Relaxed crystal structures

CaPt2Ge2 (P4/nmm), relaxed in r2SCAN:
{"group": "P4/nmm", "origin": 2, "cell": {"a": 4.283, "c": 10.218}, "sites": [["Ca", "2c", 0.25, 0.25, 0.2523], ["Pt", "2a", 0.75, 0.25, 0], ["Pt", "2c", 0.25, 0.25, 0.6281], ["Ge", "2b", 0.75, 0.25, 0.5], ["Ge", "2c", 0.25, 0.25, 0.8688]]}

CaRu2Ga2 (I4/mmm), relaxed in r2SCAN:
{"group": "I4/mmm", "cell": {"a": 4.063, "c": 10.948}, "sites": [["Ca", "2a", 0, 0, 0], ["Ru", "4d", 0, 0.5, 0.25], ["Ga", "4e", 0, 0, 0.3827]]}

CaRe2Si2 (I4/mmm), relaxed in r2SCAN:
{"group": "I4/mmm", "cell": {"a": 4.042, "c": 10.566}, "sites": [["Ca", "2a", 0, 0, 0], ["Re", "4d", 0, 0.5, 0.25], ["Si", "4e", 0, 0, 0.381]]}

CaIr2Zn2 (P4/nmm), relaxed in r2SCAN:
{"group": "P4/nmm", "origin": 2, "cell": {"a": 3.963, "c": 11.18}, "sites": [["Ca", "2c", 0.25, 0.25, 0.2513], ["Ir", "2a", 0.75, 0.25, 0], ["Ir", "2c", 0.25, 0.25, 0.6382], ["Zn", "2b", 0.75, 0.25, 0.5], ["Zn", "2c", 0.25, 0.25, 0.8576]]}

CaIr2Be2 (P4/nmm), relaxed in r2SCAN:
{"group": "P4/nmm", "origin": 2, "cell": {"a": 3.942, "c": 9.425}, "sites": [["Ca", "2c", 0.25, 0.25, 0.2503], ["Ir", "2a", 0.75, 0.25, 0], ["Ir", "2c", 0.25, 0.25, 0.6205], ["Be", "2b", 0.75, 0.25, 0.5], ["Be", "2c", 0.25, 0.25, 0.8722]]}

CaIr2As2 (I4/mmm), relaxed in r2SCAN:
{"group": "I4/mmm", "cell": {"a": 4.035, "c": 11.694}, "sites": [["Ca", "2a", 0, 0, 0], ["Ir", "4d", 0, 0.5, 0.25], ["As", "4e", 0, 0, 0.3699]]}

CaRu2Be2 (I4/mmm), relaxed in r2SCAN:
{"group": "I4/mmm", "cell": {"a": 3.822, "c": 10.361}, "sites": [["Ca", "2a", 0, 0, 0], ["Ru", "4d", 0, 0.5, 0.25], ["Be", "4e", 0, 0, 0.3781]]}
